Relaxed structures: R-3c LaAlO3(10-11) on P42/mnm GeO2(101)

2 cells of LaAlO3(10-11) on 2 of GeO2(101), with [1-210] along [10-1]; the film is strained by −1.8% and −4.8% in the plane and +1.6% along its normal. The learned potential PET-MAD placed the film on the substrate, for up to three pairs of terminations. DFT then relaxed up to 6 Å on each side of the interface, with the rest of the substrate held and the rest of the film rigid, and the same atoms of each slab alone.

The strained slab of R-3c LaAlO3(10-11) alone (18 Al, 18 La and 54 O atoms), relaxed in r2SCAN+rVV10:
90
Lattice="0 5.2558 0 -8.7991 0 0 0 0 33.6" pbc="T T F"
O -6.72 2.597 6.623
La -4.536 2.107 6.694
O -4.452 5.014 6.912
O -2.479 3.08 7.065
Al -3.079 4.562 7.981
Al -7.417 2.193 8.11
O -8.27 0.838 8.794
La -1.601 2.167 9.041
La -5.963 4.775 9.03
O -3.649 0.893 9.05
O -5.964 1.949 9.075
O -8.102 3.455 9.109
O -3.947 3.514 9.13
O -1.639 4.702 9.055
Al -0.126 4.817 10.051
Al -4.511 2.139 10.176
O -0.876 0.887 11.163
O -5.349 3.457 11.211
La -3.04 4.788 11.24
O -7.447 4.939 11.195
O -5.179 0.833 11.324
La -7.471 2.164 11.297
O -3.054 2.276 11.277
O -0.801 3.518 11.326
Al -1.595 2.154 12.36
Al -5.995 4.772 12.353
O -2.373 0.78 13.358
O -6.772 3.408 13.358
O -0.139 2.041 13.478
La -4.537 2.158 13.476
O -4.539 4.669 13.478
La -0.138 4.786 13.476
O -6.703 0.78 13.587
O -2.304 3.408 13.587
Al -7.467 2.165 14.584
Al -3.067 4.793 14.584
O -3.826 0.921 15.582
O -8.225 3.549 15.582
La -1.6 2.172 15.694
O -5.993 2.288 15.687
La -6 4.8 15.694
O -1.593 4.916 15.687
O -8.162 0.923 15.81
O -3.762 3.551 15.81
Al -4.53 2.164 16.802
Al -0.13 4.792 16.802
O -5.298 0.78 17.795
O -0.899 3.408 17.795
O -3.065 2.041 17.915
La -7.463 2.158 17.913
O -7.464 4.669 17.915
La -3.063 4.786 17.913
O -0.83 0.78 18.024
O -5.229 3.408 18.024
Al -1.593 2.165 19.021
Al -5.993 4.793 19.021
O -6.751 0.921 20.019
O -2.352 3.549 20.019
La -4.526 2.172 20.131
O -0.119 2.288 20.124
La -0.126 4.8 20.131
O -4.519 4.916 20.124
O -2.288 0.923 20.247
O -6.688 3.551 20.247
Al -7.462 2.189 21.241
Al -3.064 4.809 21.237
O -8.256 0.878 22.294
O -3.847 3.455 22.287
O -1.598 4.706 22.306
La -5.983 4.794 22.296
O -3.789 0.83 22.41
O -6.004 2.049 22.382
La -1.627 2.17 22.36
O -8.115 3.509 22.369
Al -0.151 4.817 23.411
Al -4.536 2.143 23.543
O -0.737 3.435 24.432
O -1 0.799 24.549
La -7.508 2.172 24.519
O -3.027 2.234 24.543
O -5.359 3.493 24.505
La -3.059 4.785 24.537
O -7.518 4.962 24.55
O -5.213 0.858 24.742
Al -6.031 4.772 25.491
Al -1.593 2.409 25.616
O -2.198 3.901 26.505
O -0.202 1.972 26.666
La -0.097 4.88 26.81
O -6.695 4.502 27.023

The interface (18 Al, 32 Ge, 18 La and 118 O atoms), relaxed in r2SCAN+rVV10:
186
Lattice="0 5.2558 0 -8.7991 0 0 0 0 53.76" pbc="T T F"
O -8.069 1.678 6.858
O -3.669 1.678 6.858
O -7.333 4.305 6.859
O -2.934 4.305 6.859
Ge -8.42 0.202 7.731
Ge -4.02 0.202 7.731
Ge -6.985 2.829 7.731
Ge -2.585 2.829 7.731
O -5.823 1.628 8.414
O -1.423 1.628 8.414
O -5.18 4.257 8.419
O -0.781 4.257 8.419
O -7.878 0.387 9.456
O -3.478 0.387 9.456
O -7.521 3.014 9.456
O -3.121 3.014 9.456
Ge -6.556 1.548 10.143
Ge -2.156 1.548 10.143
Ge -4.444 4.176 10.145
Ge -0.044 4.176 10.145
O -5.72 0.058 10.893
O -1.32 0.058 10.893
O -5.28 2.686 10.894
O -0.88 2.686 10.894
O -7.451 1.473 11.813
O -3.052 1.473 11.813
O -7.947 4.1 11.813
O -3.547 4.1 11.813
Ge -4.4 2.609 12.554
Ge 0 2.609 12.554
Ge -6.599 5.237 12.554
Ge -2.2 5.237 12.554
O -5.255 1.106 13.289
O -0.856 1.106 13.289
O -5.744 3.734 13.289
O -1.344 3.734 13.289
O -7.943 2.539 14.226
O -3.544 2.539 14.226
O -7.455 5.167 14.226
O -3.055 5.167 14.226
Ge -4.4 1.036 14.961
Ge 0 1.036 14.961
Ge -6.599 3.664 14.961
Ge -2.2 3.664 14.961
O -5.744 2.161 15.696
O -1.344 2.161 15.696
O -5.255 4.789 15.696
O -0.856 4.789 15.696
O -7.943 0.966 16.632
O -3.544 0.966 16.632
O -7.455 3.594 16.632
O -3.055 3.594 16.632
Ge -6.599 2.091 17.368
Ge -2.2 2.091 17.368
Ge -4.4 4.719 17.368
Ge 0 4.719 17.368
O -5.744 0.588 18.103
O -1.344 0.588 18.103
O -5.255 3.216 18.103
O -0.856 3.216 18.103
O -7.455 2.021 19.039
O -3.055 2.021 19.039
O -7.943 4.649 19.039
O -3.544 4.649 19.039
Ge -6.599 0.518 19.775
Ge -2.2 0.518 19.775
Ge -4.4 3.146 19.775
Ge 0 3.146 19.775
O -0.818 1.625 20.505
O -5.268 1.657 20.479
O -5.71 4.292 20.515
O -1.398 4.254 20.526
O -7.418 0.435 21.441
O -7.904 3.102 21.418
O -3.083 0.495 21.468
O -3.559 3.065 21.461
Ge -4.465 1.587 22.135
Ge -8.697 1.581 22.163
Ge -6.548 4.205 22.195
Ge -2.313 4.206 22.244
O -0.877 0.037 22.84
O -5.238 0.165 22.946
O -1.3 2.645 22.887
O -5.721 2.712 22.891
O -7.924 1.534 23.804
O -7.484 4.115 23.856
O -3.05 4.279 23.883
O -3.356 1.612 24.289
Ge -0.234 4.741 24.428
Ge -1.629 2.045 24.584
Ge -6.651 2.537 24.654
Ge -4.401 5.248 24.672
O -5.356 3.806 25.127
O -5.664 1.181 25.383
O -1.016 3.471 25.391
O -0.847 0.726 25.461
O -7.373 2.871 26.295
O -3.793 5.145 26.538
La -4.144 2.669 26.615
O -2.106 1.838 27.147
Al -2.663 0.254 27.849
Al -7.254 2.655 27.942
O -5.647 2.63 28.672
O -3.458 3.931 28.788
La -5.694 0.026 28.869
O -7.85 1.307 28.853
La -1.301 2.734 28.966
O -7.841 3.929 29.015
O -1.314 5.21 28.951
O -3.599 1.22 29.106
Al -8.635 0.07 29.972
Al -4.245 2.699 29.977
O -5.044 4.093 30.928
O -0.613 1.435 31.034
La -2.777 0.057 31.115
O -7.2 0.155 31.128
O -2.814 2.792 31.143
O -5.027 1.484 31.213
La -7.215 2.68 31.169
O -0.558 4.069 31.248
Al -5.737 0.062 32.218
Al -1.337 2.682 32.239
O -2.105 1.299 33.226
O -6.504 3.927 33.226
La -8.669 0.048 33.344
O -8.67 2.56 33.347
La -4.269 2.676 33.344
O -4.271 5.188 33.347
O -6.435 1.299 33.456
O -2.036 3.927 33.456
Al -2.799 0.055 34.452
Al -7.199 2.683 34.452
O -3.558 1.44 35.451
O -7.957 4.067 35.451
La -5.732 0.062 35.563
O -1.325 0.179 35.556
La -1.332 2.69 35.563
O -5.725 2.807 35.556
O -7.894 1.441 35.678
O -3.494 4.069 35.678
Al -8.662 0.055 36.671
Al -4.262 2.683 36.671
O -5.03 1.299 37.663
O -0.631 3.927 37.663
La -2.795 0.048 37.781
O -2.797 2.56 37.784
La -7.195 2.676 37.781
O -7.196 5.188 37.784
O -0.562 1.299 37.893
O -4.961 3.927 37.893
Al -5.725 0.055 38.889
Al -1.325 2.683 38.889
O -6.483 1.44 39.888
O -2.084 4.067 39.888
La -8.657 0.062 40
O -4.251 0.179 39.993
La -4.258 2.69 40
O -8.65 2.807 39.993
O -2.02 1.441 40.115
O -6.42 4.069 40.115
Al -2.795 0.06 41.111
Al -7.186 2.677 41.116
O -7.902 1.249 42.055
O -3.572 3.942 42.118
La -5.708 0.057 42.171
O -5.719 2.593 42.241
La -1.358 2.692 42.176
O -1.322 5.191 42.174
O -3.507 1.317 42.328
O -7.91 3.893 42.357
Al -8.679 0.053 43.288
Al -4.253 2.692 43.418
O -0.559 1.528 44.107
La -2.771 0.069 44.42
La -7.22 2.714 44.427
O -2.753 2.819 44.446
O -5.034 4.083 44.394
O -7.268 0.155 44.46
O -5.011 1.452 44.574
O -0.65 4.157 44.6
Al -5.748 0.1 45.365
Al -1.282 2.474 45.447
O -1.883 0.988 46.326
O -8.607 2.725 46.485
La -8.583 5.193 46.722
O -6.359 5.226 46.936

The strained slab of R-3c LaAlO3(10-11) alone (18 Al, 18 La and 54 O atoms), relaxed in r2SCAN+rVV10:
90
Lattice="0 5.2558 0 -8.7991 0 0 0 0 33.6" pbc="T T F"
O -6.533 2.808 6.538
La -4.314 2.817 6.666
O -4.327 0.047 6.957
O -2.254 1.75 7.129
Al -2.859 0.273 8.015
Al -7.171 2.649 8.095
O -7.938 1.294 8.85
O -3.497 3.843 8.818
La -5.716 0.032 8.997
O -5.686 2.575 9.038
La -1.359 2.687 9.034
O -1.391 5.18 9.025
O -7.9 3.923 9.059
O -3.577 1.22 9.353
Al -8.676 0.066 10.04
Al -4.25 2.7 10.167
O -0.62 1.449 11.119
O -5.01 4.136 11.083
O -7.197 0.181 11.203
La -2.774 0.065 11.293
La -7.211 2.696 11.282
O -2.795 2.837 11.271
O -5.004 1.523 11.436
O -0.541 4.079 11.355
Al -5.737 0.083 12.348
Al -1.328 2.699 12.356
O -2.105 1.314 13.357
O -6.504 3.942 13.357
La -8.669 0.064 13.475
O -8.67 2.575 13.478
La -4.269 2.692 13.475
O -4.271 5.203 13.478
O -6.435 1.314 13.587
O -2.036 3.942 13.587
Al -2.799 0.071 14.583
Al -7.199 2.699 14.583
O -3.558 1.455 15.582
O -7.957 4.083 15.582
La -5.732 0.078 15.694
O -1.325 0.195 15.687
La -1.332 2.706 15.694
O -5.725 2.822 15.687
O -7.894 1.457 15.809
O -3.494 4.085 15.809
Al -8.662 0.07 16.802
Al -4.262 2.698 16.802
O -5.03 1.314 17.794
O -0.631 3.942 17.794
La -2.795 0.064 17.912
O -2.797 2.575 17.915
La -7.195 2.692 17.912
O -7.196 5.203 17.915
O -0.562 1.314 18.024
O -4.961 3.942 18.024
Al -5.725 0.071 19.02
Al -1.325 2.699 19.02
O -6.483 1.455 20.019
O -2.084 4.083 20.019
La -8.657 0.078 20.131
O -4.251 0.195 20.124
La -4.258 2.706 20.131
O -8.65 2.822 20.124
O -2.02 1.457 20.246
O -6.42 4.085 20.246
Al -2.795 0.075 21.242
Al -7.186 2.692 21.247
O -7.902 1.264 22.186
O -3.572 3.957 22.249
La -5.708 0.073 22.302
La -1.358 2.708 22.307
O -1.322 5.206 22.305
O -5.719 2.608 22.372
O -3.507 1.333 22.459
O -7.91 3.908 22.488
Al -8.679 0.069 23.419
Al -4.253 2.707 23.549
O -0.559 1.544 24.238
O -5.034 4.098 24.525
La -2.771 0.084 24.551
O -7.268 0.17 24.591
La -7.22 2.729 24.558
O -2.753 2.834 24.577
O -5.011 1.468 24.705
O -0.65 4.172 24.731
Al -5.748 0.116 25.496
Al -1.282 2.49 25.578
O -1.883 1.004 26.457
O -8.607 2.741 26.616
La -8.583 5.209 26.853
O -6.359 5.241 27.067
